Relaxed structures from a DFT study of interstitial Fe in GaAl7N8 (Cm)

They can include metastable forms and reference structures, such as a clean host or a free molecule. Learned potentials proposed many of the starting structures, and made any amorphous part.

A periodic cell (Al56FeGa8N64, charge +1, atomic moments summing to 2.9 μB), relaxed in r2SCAN:
129
Lattice="-10.0192 -6.2314 0.0014 10.0192 -6.2314 -0.0014 -0.0004 -6.2314 10.7936" pbc="T T T"
N -1.892 -9.349 0.002
N -6.907 -6.236 0
Ga -0.004 -6.225 -0.001
N 3.118 -6.228 0.003
Al 0.006 -3.12 0.002
N 3.062 -3.119 -0.001
Al -2.509 -10.902 0.891
N 0.624 -10.875 0.892
Al 2.513 -10.909 0.886
Al -7.506 -7.799 0.884
N -4.382 -7.757 0.914
Al -2.494 -7.793 0.896
N 0.621 -7.815 0.916
Al 2.513 -7.772 0.881
N 5.639 -7.757 0.911
Al 7.526 -7.794 0.895
N -4.392 -4.705 0.919
Al -2.498 -4.67 0.9
Al 2.517 -4.677 0.907
N 5.625 -4.706 0.917
N 0.622 -4.641 0.923
N 0.621 -1.594 0.918
Al -0.044 -10.902 2.614
Al -4.996 -10.906 2.7
N -1.906 -10.902 2.69
N 3.115 -10.91 2.694
N -6.866 -7.853 2.662
Al -4.968 -7.809 2.687
N -1.899 -7.79 2.696
Al -0.005 -7.765 2.683
Al 5.054 -7.763 2.683
N 8.118 -7.798 2.695
N 3.157 -7.714 2.658
Al -4.989 -4.677 2.693
N -1.903 -4.671 2.699
Al -0.001 -4.671 2.695
N 3.125 -4.677 2.696
Al -0.007 -1.585 2.686
Al 2.593 -12.586 3.518
N 0.628 -9.309 3.516
Al 2.641 -9.224 3.516
Al -2.482 -12.466 3.594
N 0.585 -12.502 3.574
Al -7.492 -9.374 3.597
N -4.402 -9.352 3.599
Al -2.509 -9.346 3.587
N 5.592 -9.342 3.591
Al 7.506 -9.349 3.59
N -4.391 -6.236 3.557
Al -2.487 -6.231 3.595
N 0.597 -6.225 3.593
Al 2.501 -6.204 3.592
N 5.652 -6.224 3.561
N 0.631 -3.122 3.556
Fe 1.476 -10.884 4.511
Ga -5.006 -12.461 5.393
N -1.917 -12.469 5.404
Al -0.048 -12.534 5.443
N 3.048 -12.458 5.391
N -6.907 -9.348 5.396
Al -5.001 -9.348 5.396
N -1.969 -9.347 5.398
Ga -0.058 -9.268 5.444
N 3.108 -9.348 5.399
Al 5.03 -9.344 5.398
N 8.056 -9.348 5.392
Ga -4.998 -6.236 5.396
N -1.905 -6.234 5.398
Al 0.004 -6.218 5.393
N 3.059 -6.229 5.39
Ga -0.005 -3.13 5.39
Al -2.511 -14.026 6.313
N 0.618 -14.015 6.331
Al 2.509 -14.036 6.307
Al -7.509 -10.901 6.305
N -4.396 -10.872 6.32
Al -2.51 -10.912 6.314
N 5.616 -10.874 6.324
Al 7.519 -10.909 6.304
N -4.398 -7.82 6.32
Al -2.512 -7.779 6.312
Al 2.517 -7.779 6.309
N 5.621 -7.823 6.319
N 0.624 -7.734 6.331
N 0.616 -4.706 6.317
N 0.618 -10.955 6.375
Al 2.62 -10.906 6.454
Al -5.002 -14.023 8.101
N -1.892 -14.015 8.098
Al 0.005 -14.022 8.109
N 3.114 -14.022 8.098
Al -10.014 -10.907 8.096
N -6.905 -10.901 8.097
Al -5.006 -10.903 8.098
N -1.899 -10.91 8.103
Al -0.008 -10.908 8.129
Al 5.056 -10.904 8.125
N 8.122 -10.91 8.096
Al -5.005 -7.791 8.101
N -1.892 -7.789 8.097
Al 0.005 -7.785 8.11
N 3.116 -7.796 8.1
N 3.159 -10.901 8.182
Al -2.476 -15.575 8.996
N 0.594 -15.58 8.991
Al 2.497 -15.58 8.986
Al -7.494 -12.461 8.991
N -4.419 -12.463 8.992
Al -2.517 -12.465 8.99
N 0.633 -12.464 8.963
Al 2.526 -12.476 9.016
N 5.618 -12.47 8.995
Al 7.517 -12.468 8.99
N -4.385 -9.347 8.955
Al -2.491 -9.347 8.994
N 0.599 -9.347 8.999
Al 2.5 -9.334 9.012
N 5.652 -9.34 8.96
N 0.63 -6.231 8.952
Al 0.011 -15.571 10.784
N 3.056 -15.575 10.789
Al -4.999 -12.464 10.792
N -1.954 -12.462 10.788
Al 5.023 -12.464 10.791
N 8.071 -12.463 10.789
Ga -5.008 -9.345 10.788
N -1.898 -9.349 10.792
Ga 5.013 -9.346 10.788
Ga 0.001 -6.24 10.779

A periodic cell (Al28FeGa4N32, charge +1, atomic moments summing to 2.9 μB), relaxed in r2SCAN:
65
Lattice="-5.0094 -6.2314 -5.3961 5.0094 -6.2314 5.3961 -5.0098 -6.2314 5.3975" pbc="T T T"
Al -5.086 -7.743 -2.683
N -4.435 -9.354 -1.804
N -4.438 -6.226 -1.818
Al -2.542 -6.229 -1.822
Al -2.4 -9.355 -1.664
N -6.899 -12.39 -0.057
N -7 -9.35 -0.022
Ga -5.054 -9.351 0.022
Al -4.996 -6.257 -0.021
Ga -0.05 -6.267 -0.033
N -1.997 -6.244 -0.017
N -1.955 -3.12 -0.028
N -1.885 -9.351 0.077
Al -7.537 -10.89 0.893
N -4.411 -10.935 0.915
Al -2.526 -10.915 0.922
N 0.597 -10.884 0.915
N -4.412 -7.767 0.917
Al -2.527 -7.788 0.923
N 0.596 -7.82 0.915
Al -2.543 -4.673 0.874
N 0.567 -4.685 0.876
N 0.564 -1.551 0.876
Fe 1.538 -3.112 1.788
N -6.931 -14.017 2.687
Al -5.021 -14.022 2.681
N -1.95 -14.032 2.67
N -6.934 -10.913 2.682
Al -5.038 -10.917 2.683
N -1.924 -10.914 2.705
Al -0.026 -10.904 2.689
Al -5.037 -7.787 2.685
N -1.924 -7.787 2.706
Al -0.026 -7.8 2.69
N -1.95 -4.667 2.667
Al -0.076 -4.728 2.71
N -4.416 -12.47 3.542
N 0.592 -9.352 3.537
N -4.415 -6.232 3.54
N -4.461 -15.583 3.589
Al -2.548 -15.582 3.575
Al -2.528 -12.481 3.563
N -4.447 -9.353 3.56
Al -2.548 -9.351 3.571
Al 2.482 -9.352 3.565
Al -2.527 -6.219 3.561
N 0.572 -6.246 3.578
Al 2.467 -6.246 3.573
N -1.89 -12.543 5.341
Al -5.085 -9.349 5.313
Al -4.992 -15.584 5.413
N -1.993 -9.353 5.382
Ga -0.023 -9.353 5.367
Al 0.015 -6.212 5.374
N 3.011 -6.228 5.378
Ga 4.958 -6.203 5.361
Al -2.439 -11.047 6.208
Al -2.423 -7.656 6.206
Al -2.528 -14.043 6.29
N 0.569 -10.944 6.294
N 0.569 -7.76 6.292
Al 2.468 -7.797 6.273
N -1.924 -14.023 8.078
N -1.923 -10.92 8.082
Al -0.014 -10.911 8.078

A periodic cell (Al28FeGa4N32, charge +3, atomic moments summing to 1 μB), relaxed in r2SCAN:
65
Lattice="-5.0094 -6.2314 -5.3961 5.0094 -6.2314 5.3961 -5.0098 -6.2314 5.3975" pbc="T T T"
Al -4.967 -7.731 -2.712
N -4.424 -9.308 -1.841
Al -2.519 -9.324 -1.824
N -4.389 -6.193 -1.818
Al -2.496 -6.221 -1.75
Fe -8.292 -10.879 -0.897
N -6.975 -12.371 -0.029
Al -4.99 -12.426 -0.002
N -7.032 -9.383 -0.039
Ga -4.995 -9.327 -0.005
N -1.931 -9.329 -0.029
Al -0.067 -9.25 0.031
N -1.96 -6.212 0.045
Ga -0.011 -6.198 0.006
N -1.906 -3.078 0.049
Al 0.001 -3.094 0.015
N 0.686 -10.85 0.822
N -4.434 -10.906 0.937
Al -2.526 -10.871 0.892
Al -2.526 -7.788 0.875
N 0.622 -7.785 0.911
N -4.423 -7.733 0.92
Al -2.536 -4.642 0.897
N 0.586 -4.618 0.933
N 0.625 -1.567 0.917
Al -7.356 -10.878 1.13
N -1.852 -13.887 2.63
N -1.85 -7.874 2.632
N -6.897 -13.992 2.705
Al -5.008 -13.973 2.694
N -1.871 -10.871 2.661
Al 0.024 -10.878 2.699
Al -5 -7.77 2.702
Al 0.046 -7.799 2.679
Al 0.008 -4.641 2.708
N -6.845 -10.881 2.837
Al -4.956 -10.879 2.752
N -1.973 -4.638 2.785
Al -2.387 -15.353 3.48
N 0.658 -9.334 3.538
Al -2.334 -6.394 3.488
N -4.354 -15.62 3.625
N -4.362 -12.454 3.574
Al -2.472 -12.394 3.588
Al -2.501 -9.356 3.586
N -4.398 -9.302 3.612
Al 2.54 -9.3 3.649
N 0.546 -6.214 3.588
Al 2.466 -6.199 3.564
N -4.312 -6.128 3.593
N -1.902 -12.444 5.384
Al -0.001 -12.432 5.375
N -1.958 -9.314 5.38
Ga -0.015 -9.324 5.365
Ga 4.919 -6.291 5.43
N 3.017 -6.191 5.361
Al -2.515 -13.973 6.302
Al -2.524 -10.882 6.279
N 0.599 -10.906 6.291
Al -2.512 -7.775 6.302
N 0.583 -7.732 6.312
Al 2.479 -7.741 6.269
Al -0.073 -10.882 8.003
N -1.884 -13.986 8.1
N -1.932 -10.881 8.077

A periodic cell (Al28FeGa4N32, charge +3, atomic moments summing to 1 μB), relaxed in r2SCAN:
65
Lattice="-5.0094 -6.2314 -5.3961 5.0094 -6.2314 5.3961 -5.0098 -6.2314 5.3975" pbc="T T T"
Al -5.002 -7.759 -2.661
Al -2.458 -9.321 -1.755
Al -2.506 -6.237 -1.779
Al -2.459 -3.152 -1.758
N -4.346 -9.24 -1.738
N -4.404 -6.235 -1.734
Al -5.051 -12.469 0.032
N -1.999 -12.468 0.008
Ga -0.041 -12.47 0.046
N -1.906 -9.359 0.036
Al -0.02 -9.37 0.029
N -7.014 -9.349 0.03
N -1.904 -3.116 0.032
Al -0.019 -3.103 0.028
N -6.937 -12.468 0.055
Ga -5.058 -9.322 0.059
N -1.893 -6.238 0.129
N -4.415 -10.929 0.894
Al -2.52 -10.913 0.916
Al -2.58 -7.872 0.908
Al -2.58 -4.602 0.905
Al -7.535 -10.917 0.955
N 0.598 -10.875 0.961
N -4.434 -7.753 0.979
N 0.527 -7.757 0.981
N 0.527 -4.715 0.984
N 0.599 -1.6 0.963
Fe -0.79 -6.239 1.818
Al -5.004 -14.052 2.664
N -6.89 -14.01 2.746
N -1.887 -14.049 2.707
N -6.892 -10.926 2.744
Al -5.006 -10.885 2.665
N -1.888 -10.887 2.709
Al 0.006 -10.945 2.734
N -1.846 -7.732 2.705
N -1.845 -4.741 2.702
Al 0.117 -7.991 2.84
Al -5.049 -7.785 2.75
Al 0.117 -4.483 2.844
N -4.326 -12.469 3.425
N 0.505 -6.238 3.533
N -4.419 -15.585 3.621
Al -2.524 -15.562 3.625
Al -2.436 -12.469 3.569
N -4.421 -9.35 3.618
Al -2.527 -9.373 3.627
N -4.43 -6.235 3.606
Al 2.493 -6.237 3.606
N 0.662 -9.464 3.658
Al -2.576 -6.235 3.717
Ga -4.854 -12.467 5.153
N -1.951 -12.466 5.41
Al -0.028 -12.468 5.441
N -2.004 -9.355 5.427
Ga -0.047 -9.383 5.456
Al -2.512 -14.01 6.333
Al -2.512 -10.924 6.335
N 0.596 -7.776 6.29
Al 2.492 -7.793 6.309
N 0.576 -10.953 6.375
Al -2.524 -7.788 6.354
N -1.951 -14.032 8.126
N -1.95 -10.904 8.128
Al -0.039 -10.917 8.145

A periodic cell (Al28FeGa4N32, charge +1, atomic moments summing to 2.9 μB), relaxed in r2SCAN:
65
Lattice="-5.0094 -6.2314 -5.3961 5.0094 -6.2314 5.3961 -5.0098 -6.2314 5.3975" pbc="T T T"
Al -5.005 -7.805 -2.69
Al -7.471 -9.381 -1.811
N -4.378 -9.366 -1.847
Al -2.486 -9.381 -1.801
N -4.433 -6.243 -1.793
Al -2.486 -3.105 -1.801
Al -2.559 -6.243 -1.732
Ga -5.002 -9.353 -0.008
N -1.898 -9.368 -0.004
Al 0 -9.37 0.006
N -6.946 -9.341 -0.014
Al -5.008 -6.243 0.011
N -1.949 -6.243 0.017
N -1.897 -3.119 -0.005
Al 0 -3.116 0.007
N -4.388 -10.953 0.917
Al -7.557 -10.853 0.864
Al -2.481 -10.916 0.899
N 0.598 -10.89 0.924
N -4.38 -7.77 0.914
Al -2.49 -7.814 0.9
N 0.63 -7.841 0.889
Al -2.49 -4.672 0.9
N 0.63 -4.646 0.889
N 0.599 -1.595 0.924
Fe -6.007 -12.475 1.787
N -6.908 -14.064 2.722
N -1.899 -14.039 2.697
N -6.908 -10.885 2.721
N -1.899 -10.91 2.697
Al 0.004 -10.914 2.706
Al -4.991 -7.778 2.687
N -1.87 -7.799 2.682
Al 0.021 -7.812 2.658
N -1.87 -4.687 2.682
Al 0.022 -4.674 2.658
Al -4.886 -14.162 2.77
Al -4.886 -10.787 2.771
N -4.379 -12.474 3.544
N 0.631 -9.352 3.548
N 0.653 -6.243 3.494
N -4.36 -15.668 3.631
Al -2.469 -12.475 3.591
N -4.36 -9.281 3.631
Al -2.461 -9.337 3.586
N -4.369 -6.243 3.551
Al -2.476 -6.243 3.56
Al 2.55 -6.243 3.55
Al 0.134 -6.243 5.235
N -1.907 -6.243 5.346
Ga -5.01 -12.474 5.39
N -1.897 -12.474 5.389
N -1.936 -9.377 5.382
Ga 0.009 -9.364 5.387
Ga -5.011 -6.243 5.38
N 3.047 -6.243 5.374
Al -2.489 -14.021 6.29
Al -2.488 -10.928 6.29
N 0.629 -10.948 6.309
Al -2.547 -7.864 6.26
N 0.622 -7.764 6.313
Al 2.529 -7.802 6.295
N -1.874 -14.033 8.08
N -1.874 -10.916 8.081
Al 0.018 -10.94 8.083

A periodic cell (Al28FeGa4N32, charge +3, net moment 1 μB), relaxed in HSE06:
65
Lattice="-5.0094 -6.2314 -5.3961 5.0094 -6.2314 5.3961 -5.0098 -6.2314 5.3975" pbc="T T T"
Al -5.073 -7.729 -2.665
N -4.318 -9.346 -1.92
N -4.411 -6.229 -1.802
Al -2.53 -6.219 -1.806
Al -2.354 -9.346 -1.554
N -6.865 -12.345 -0.067
N -1.945 -12.46 0.003
Al -4.963 -12.425 -0.014
N -6.943 -9.346 -0.033
Ga -5.005 -9.347 0.025
Al -4.963 -6.268 -0.014
Ga -0.008 -6.26 -0.01
N -1.945 -6.233 0.003
N -1.937 -3.115 -0.013
N -1.841 -9.346 0.15
Al -7.502 -10.869 0.906
N -4.371 -10.919 0.913
N 0.628 -10.897 0.945
N -4.371 -7.774 0.913
N 0.628 -7.796 0.945
Al -2.534 -4.666 0.884
Al -2.486 -10.919 0.972
Al -2.486 -7.774 0.973
N 0.683 -4.566 0.958
N 0.683 -1.664 0.958
N -6.987 -14.091 2.661
Al -5.009 -14.034 2.698
N -1.926 -14.037 2.669
N -6.913 -10.917 2.693
Al -5.017 -10.907 2.688
Al -0.007 -10.899 2.724
Al -5.017 -7.786 2.688
Al -0.006 -7.794 2.724
N -1.926 -4.656 2.669
Al -0.064 -4.733 2.731
N -1.908 -10.91 2.76
N -1.908 -7.783 2.76
N -4.457 -15.578 3.618
Al -2.536 -15.578 3.579
N -4.419 -12.47 3.563
Al -2.516 -12.495 3.564
N -4.438 -9.347 3.579
Al -2.551 -9.346 3.602
N 0.596 -9.346 3.58
Al 2.499 -9.346 3.578
N -4.419 -6.223 3.563
Al -2.516 -6.198 3.564
N 0.598 -6.232 3.594
Al 2.479 -6.242 3.59
N -1.856 -12.58 5.33
Al -5.081 -9.346 5.317
Ga -5.018 -18.664 5.388
Ga 0.003 -9.346 5.406
Al -4.954 -15.578 5.455
N -2.036 -9.346 5.49
Al -2.37 -11.111 6.18
Al -2.37 -7.582 6.18
Al -2.493 -14.055 6.302
N 0.566 -10.946 6.313
Al 2.475 -7.795 6.28
N 0.566 -7.747 6.313
Fe -3.254 -9.346 7.199
N -1.903 -14.008 8.089
Al 0.001 -10.89 8.094
N -1.977 -10.833 8.057

A periodic cell (Al28FeGa4N32, charge +2), relaxed in HSE06:
65
Lattice="-5.0094 -6.2314 -5.3961 5.0094 -6.2314 5.3961 -5.0098 -6.2314 5.3975" pbc="T T T"
Al -4.888 -7.613 -2.594
N -4.445 -9.359 -1.918
Al -2.491 -9.359 -1.822
Al -2.461 -6.209 -1.799
Al -2.461 -3.127 -1.807
N -4.36 -6.136 -1.745
N -6.97 -9.359 0.006
Ga -5.035 -9.359 -0.018
N -1.917 -9.359 -0.023
Al -0.004 -9.359 0.003
N -1.937 -6.244 -0.006
N -1.839 -3.127 0.039
N -4.392 -10.954 0.862
Al -7.508 -10.921 0.909
Al -2.496 -10.911 0.881
N 0.619 -10.895 0.915
N -4.391 -7.763 0.862
Al -2.496 -7.807 0.881
N 0.619 -7.823 0.915
Al -2.539 -4.727 0.878
N 0.559 -4.597 0.943
N 0.558 -1.658 0.943
Fe -0.723 -3.127 1.789
Al -4.981 -10.937 2.636
Al -4.981 -7.78 2.636
N -1.836 -14.075 2.678
N -6.936 -14.019 2.696
Al -5.023 -14.035 2.712
N -6.873 -10.908 2.697
N -1.873 -10.929 2.675
Al 0.022 -10.879 2.692
N -1.873 -7.789 2.675
Al 0.022 -7.839 2.692
N -1.837 -4.643 2.678
Al 0.121 -4.873 2.803
N -4.348 -9.359 3.454
Al -2.454 -9.359 3.537
N -4.431 -15.59 3.601
Al -2.556 -15.59 3.645
N -4.37 -12.474 3.551
Al -2.476 -12.471 3.584
N 0.653 -9.359 3.578
Al 2.549 -6.277 3.597
N -4.37 -6.243 3.551
Al -2.475 -6.246 3.584
N 0.649 -6.351 3.651
Al -4.877 -9.359 5.165
Ga -5.015 -12.478 5.388
N -1.918 -12.466 5.391
Al -0.008 -12.442 5.42
N -1.979 -9.359 5.37
Ga -0.014 -9.359 5.394
N -1.918 -6.251 5.391
Al -0.007 -6.276 5.42
Ga -5.015 -6.24 5.389
N 3.072 -6.242 5.39
Al -2.499 -14.028 6.305
Al -2.503 -10.908 6.295
N 0.602 -10.931 6.337
Al -2.503 -7.809 6.295
N 0.602 -7.787 6.337
Al 2.47 -7.759 6.274
N -1.864 -14.041 8.093
N -1.927 -10.93 8.092
Al -0.014 -10.914 8.108

A periodic cell (Al28FeGa4N32, charge +1, net moment 3 μB), relaxed in HSE06:
65
Lattice="-5.0094 -6.2314 -5.3961 5.0094 -6.2314 5.3961 -5.0098 -6.2314 5.3975" pbc="T T T"
Al -4.885 -7.673 -2.628
N -4.379 -9.359 -1.851
Al -2.467 -9.359 -1.803
N -4.362 -6.168 -1.766
Al -2.461 -6.221 -1.808
Al -2.479 -3.127 -1.835
N -1.904 -3.127 -0.051
N -6.953 -9.359 0.014
Ga -5.007 -9.359 -0.008
N -1.895 -9.359 -0.003
Al 0.004 -9.359 0.009
N -1.933 -6.257 -0.012
Al -5.009 -6.229 0.009
N -4.383 -10.955 0.887
Al -7.501 -10.925 0.901
Al -2.489 -10.908 0.891
N 0.627 -10.889 0.912
N -4.383 -7.762 0.887
Al -2.489 -7.809 0.892
N 0.627 -7.829 0.912
Al -2.546 -4.745 0.864
N 0.621 -4.651 0.914
N 0.621 -1.604 0.914
Fe -0.97 -3.127 1.786
N -6.912 -14.025 2.698
Al -5.006 -14.029 2.706
N -1.899 -14.001 2.719
N -6.881 -10.915 2.684
Al -4.989 -10.928 2.657
N -1.875 -10.917 2.683
Al 0.019 -10.894 2.687
Al -4.989 -7.789 2.657
N -1.876 -7.8 2.683
Al 0.019 -7.823 2.687
N -1.899 -4.716 2.72
Al 0.124 -4.813 2.768
N -4.36 -9.359 3.495
N -4.432 -15.59 3.603
N -4.383 -12.467 3.551
Al -2.489 -12.454 3.595
Al -2.461 -9.359 3.552
N 0.635 -9.359 3.553
N -4.383 -6.251 3.551
Al -2.489 -6.264 3.595
N 0.647 -6.318 3.63
Al 2.548 -6.265 3.588
Al -2.558 -15.59 3.661
Al -4.873 -9.359 5.236
Ga -5 -12.479 5.388
N -1.898 -12.47 5.392
N -1.959 -9.359 5.375
Ga 0 -9.359 5.381
Al 0 -6.257 5.405
Ga -5 -6.238 5.388
N -1.898 -6.248 5.392
N 3.077 -6.229 5.384
Al -2.491 -14.024 6.297
Al -2.48 -10.918 6.294
N 0.598 -10.94 6.321
Al -2.48 -7.8 6.294
N 0.598 -7.778 6.321
Al 2.463 -7.742 6.26
N -1.872 -14.034 8.08
N -1.903 -10.924 8.094
Al 0.003 -10.92 8.102

A periodic cell (Al28FeGa4N32, net moment 2 μB), relaxed in HSE06:
65
Lattice="-5.0094 -6.2314 -5.3961 5.0094 -6.2314 5.3961 -5.0098 -6.2314 5.3975" pbc="T T T"
Al -4.971 -7.798 -2.678
Al -2.391 -3.179 -1.867
Al -7.518 -9.351 -1.788
N -4.37 -9.352 -1.833
Al -2.478 -9.349 -1.797
N -4.403 -6.238 -1.802
Al -2.504 -6.237 -1.804
N -6.94 -12.462 0.003
N -1.927 -12.455 -0.003
N -6.965 -9.353 0.009
Ga -5.016 -9.338 -0.007
N -1.895 -9.348 0.002
Al -5.004 -6.239 -0.005
N -1.963 -6.226 -0.002
Ga -0.015 -6.216 0.004
N -1.886 -3.122 0.006
Al -5.064 -12.415 0.051
Al -7.522 -10.909 0.905
N -4.388 -10.902 0.914
Al -2.498 -10.903 0.896
N 0.614 -10.898 0.892
N -4.393 -7.757 0.902
Al -2.511 -7.794 0.882
N 0.606 -7.807 0.888
Al -2.502 -4.662 0.9
N 0.601 -4.64 0.929
N 0.611 -1.59 0.924
Al -0.059 -7.811 2.629
N -6.906 -14.022 2.709
N -6.853 -10.961 2.673
Al -4.967 -10.924 2.696
N -1.904 -10.912 2.697
Al 0.004 -10.938 2.663
Al -4.984 -7.786 2.681
N -1.932 -7.8 2.68
N -1.907 -4.666 2.701
Al -0.004 -4.66 2.701
Al -4.999 -14.005 2.752
N -1.846 -14.029 2.766
N 0.702 -9.421 3.37
N -4.376 -6.236 3.545
N -4.407 -15.583 3.609
N -4.37 -12.45 3.599
Al -2.481 -12.463 3.614
Al -2.523 -9.356 3.578
N -4.423 -9.348 3.59
Al -2.484 -6.233 3.588
N 0.607 -6.184 3.561
Al 2.554 -6.193 3.563
Fe 1.14 -7.911 4.564
Al -5 -15.587 5.4
N -1.898 -12.459 5.41
N -2.022 -9.368 5.402
Ga -0.125 -9.43 5.438
Al -4.991 -9.349 5.399
Ga -4.993 -6.241 5.376
Al -2.508 -14.019 6.298
Al -2.531 -10.929 6.316
N 0.609 -10.949 6.319
Al -2.507 -7.784 6.313
Al 2.599 -7.772 6.395
N 0.69 -7.636 6.473
N -1.865 -14.012 8.072
N -1.869 -10.886 8.084
Al 0.025 -10.902 8.103

A periodic cell (Al28FeGa4N32, charge -1, net moment 1 μB), relaxed in HSE06:
65
Lattice="-5.0094 -6.2314 -5.3961 5.0094 -6.2314 5.3961 -5.0098 -6.2314 5.3975" pbc="T T T"
Al -4.961 -7.797 -2.696
Al -2.466 -9.365 -1.809
N -4.359 -9.35 -1.845
N -4.396 -6.237 -1.815
Al -2.495 -6.217 -1.813
N -6.957 -12.434 0.017
N -1.879 -12.44 -0.014
N -6.967 -9.353 -0.015
Ga -5.018 -9.326 -0.025
N -1.886 -9.35 -0.008
Al -5.003 -6.274 -0.02
N -1.959 -6.232 -0.006
Ga -0.017 -6.216 0.014
N -1.836 -3.139 0.029
Al -5.079 -12.357 0.059
Al -7.527 -10.883 0.928
N -4.393 -10.856 0.919
Al -2.498 -10.912 0.882
N 0.617 -10.887 0.89
N -4.37 -7.77 0.882
Al -2.498 -7.798 0.876
N 0.614 -7.81 0.893
Al -2.497 -4.664 0.896
N 0.597 -4.653 0.94
N 0.641 -1.589 0.918
N -4.252 -13.691 1.135
N -6.895 -14.021 2.706
Al -4.986 -13.982 2.742
N -1.832 -14.031 2.749
N -6.88 -10.901 2.704
Al -4.991 -10.899 2.704
N -1.902 -10.918 2.68
Al 0.005 -10.926 2.658
Al -4.957 -7.789 2.663
N -1.927 -7.8 2.676
Al -0.04 -7.801 2.651
N -1.903 -4.668 2.698
Al 0 -4.664 2.705
N 0.656 -9.399 3.378
N -4.352 -6.245 3.545
N -4.411 -15.584 3.593
Al -2.508 -15.58 3.585
Al -2.49 -12.468 3.589
N -4.381 -12.427 3.619
Al -2.517 -9.364 3.569
N -4.405 -9.339 3.586
Al 2.547 -9.289 3.59
Al 2.514 -6.3 3.584
Al -2.469 -6.231 3.591
N 0.589 -6.186 3.559
Fe 0.939 -7.92 4.738
Al -4.994 -15.585 5.394
N -1.897 -12.474 5.385
Ga -0.172 -9.578 5.405
Al -4.961 -9.356 5.398
N -2.076 -9.423 5.402
Ga -4.965 -6.24 5.37
Al -2.497 -14.026 6.28
Al -2.545 -10.97 6.332
N 0.612 -11.033 6.338
Al -2.47 -7.797 6.298
Al 2.609 -7.76 6.351
N -1.808 -14.014 8.01
N -1.885 -10.931 8.1
Al 0.008 -10.928 8.11

A periodic cell (Al28FeGa4N32, charge -2), relaxed in HSE06:
65
Lattice="-5.0094 -6.2314 -5.3961 5.0094 -6.2314 5.3961 -5.0098 -6.2314 5.3975" pbc="T T T"
Al -4.988 -7.788 -2.718
Al -2.519 -6.233 -1.861
Al -2.465 -9.347 -1.799
N -4.389 -6.233 -1.844
Al -2.464 -3.119 -1.799
N -4.362 -9.267 -1.749
N -1.976 -6.233 -0.075
N -6.906 -12.464 0.042
Al -5.003 -12.464 0.039
N -1.894 -9.354 -0.001
Al 0.008 -9.383 0.028
N -6.96 -9.296 0.021
Ga -5.021 -9.275 0.044
Al -4.906 -6.233 -0.013
N -1.894 -3.112 -0.002
Al 0.009 -3.083 0.029
Al -7.517 -10.876 0.892
N -4.394 -10.893 0.89
Al -2.503 -10.906 0.867
N 0.617 -10.925 0.899
Al -2.418 -7.792 0.917
Al -2.417 -4.674 0.917
N 0.617 -1.539 0.899
N -4.316 -7.74 0.957
N 0.6 -8.117 1.129
N 0.602 -4.345 1.134
Fe 0.747 -6.231 1.604
Al -5.006 -14.062 2.634
Al -5.006 -10.867 2.635
N -6.899 -14.023 2.682
N -1.878 -14.031 2.662
N -6.898 -10.905 2.682
N -1.878 -10.897 2.662
Al 0.021 -10.909 2.678
Al -4.944 -7.791 2.724
Al -0.051 -7.908 2.839
N -1.935 -7.824 2.761
N -1.935 -4.641 2.761
Al -0.052 -4.556 2.841
N -4.342 -12.465 3.297
Al 2.459 -6.232 3.438
N -4.397 -15.551 3.614
Al -2.513 -15.533 3.627
Al -2.434 -12.464 3.565
N -4.397 -9.378 3.614
Al -2.513 -9.395 3.626
N 0.648 -9.429 3.645
N -4.343 -6.233 3.579
Al -2.458 -6.233 3.633
N 0.537 -6.232 3.691
Ga -5.011 -12.466 5.053
N -1.745 -12.464 5.302
N 3.027 -6.233 5.345
N -1.95 -9.4 5.417
Ga -0.011 -9.422 5.438
Ga 4.972 -6.232 5.371
Al -2.507 -7.821 6.288
N 0.616 -7.804 6.285
Al 2.507 -7.791 6.263
Al -2.553 -13.894 6.368
Al -2.552 -11.033 6.368
N 0.693 -10.958 6.352
N -1.79 -14.072 8.139
N -1.79 -10.856 8.139
Al 0.065 -10.906 8.119

A periodic cell (Al28FeGa4N32, charge +4, net moment 2 μB), relaxed in HSE06:
65
Lattice="-5.0094 -6.2314 -5.3961 5.0094 -6.2314 5.3961 -5.0098 -6.2314 5.3975" pbc="T T T"
Al -5.099 -7.695 -2.675
N -4.282 -9.347 -1.975
N -4.412 -6.23 -1.803
Al -2.534 -6.209 -1.805
Al -2.262 -9.346 -1.556
N -6.862 -12.336 -0.073
Al -0.088 -3.115 -0.096
N -1.945 -12.458 0.003
Al -4.962 -12.421 -0.018
N -6.939 -9.346 -0.041
Al -4.962 -6.272 -0.018
N -1.945 -6.235 0.003
N -1.946 -3.115 -0.015
Ga -5.015 -9.347 0.063
Al 0.065 -9.347 0.072
N -1.832 -9.346 0.161
Al -7.5 -10.869 0.906
N -4.367 -10.918 0.909
N -4.367 -7.775 0.909
Al -2.54 -4.666 0.877
Al -2.484 -10.917 0.979
N 0.632 -10.9 0.951
Al -2.484 -7.776 0.979
N 0.632 -7.793 0.951
N 0.696 -4.544 0.965
N 0.696 -1.686 0.965
Fe 1.703 -3.115 1.84
N -6.987 -14.092 2.654
Al -4.993 -14.032 2.693
N -1.936 -14.039 2.664
N -6.913 -10.916 2.69
Al -5.02 -10.906 2.688
Al -0.011 -10.895 2.729
Al -5.02 -7.787 2.688
Al -0.011 -7.798 2.729
Al -0.09 -4.766 2.721
N -1.936 -4.654 2.664
N -1.911 -10.908 2.769
N -1.91 -7.785 2.769
N -4.471 -15.578 3.623
Al -2.543 -15.578 3.579
N -4.42 -12.469 3.562
Al -2.519 -12.493 3.565
N -4.44 -9.347 3.578
Al -2.558 -9.346 3.604
N 0.592 -9.346 3.584
Al 2.496 -9.346 3.574
Al 2.475 -6.252 3.591
N -4.42 -6.224 3.562
Al -2.519 -6.2 3.565
N 0.598 -6.232 3.593
N -1.853 -12.588 5.323
Ga -5.029 -18.634 5.371
Ga -5.029 -12.522 5.371
Ga 0.015 -9.346 5.408
N -2.049 -9.346 5.528
Al -2.345 -11.126 6.183
Al -2.346 -7.567 6.183
Al -2.491 -14.055 6.302
N 0.56 -10.95 6.31
Al 2.469 -7.795 6.273
N 0.56 -7.743 6.309
N -1.903 -14.008 8.086
Al 0.017 -10.892 8.089
N -1.978 -10.832 8.051
